Relaxed crystal structures

KOH·H2O (Pmm2), relaxed in r2SCAN+rVV10:
{"group": "Pmm2", "cell": {"a": 4.059, "b": 3.963, "c": 4.137}, "sites": [["K", "1d", 0.5, 0.5, 0.115], ["O", "1a", 0, 0, -0.0252], ["H", "1a", 0, 0, 0.2074], ["O", "1c", 0.5, 0, 0.5826], ["H", "2e", 0.3048, 0, 0.7328]]}

KOH·2H2O (P4mm), relaxed in PBEsol:
{"group": "P4mm", "cell": {"a": 4.652, "c": 3.772}, "sites": [["K", "1b", 0.5, 0.5, 0.15], ["O", "1a", 0, 0, -0.1243], ["H", "1a", 0, 0, 0.1337], ["O", "2c", 0.5, 0, 0.5462], ["H", "4e", 0.3222, 0, 0.7004]]}

KMg(OH)3 (R3), relaxed in r2SCAN+rVV10:
{"group": "R3", "cell": {"a": 5.866, "c": 7.664}, "sites": [["K", "3a", 0, 0, 0.55], ["Mg", "3a", 0, 0, -0.0257], ["O", "9b", 0.3228, 0.16, 0.1618], ["H", "9b", 0.2114, 0.205, 0.2284]]}
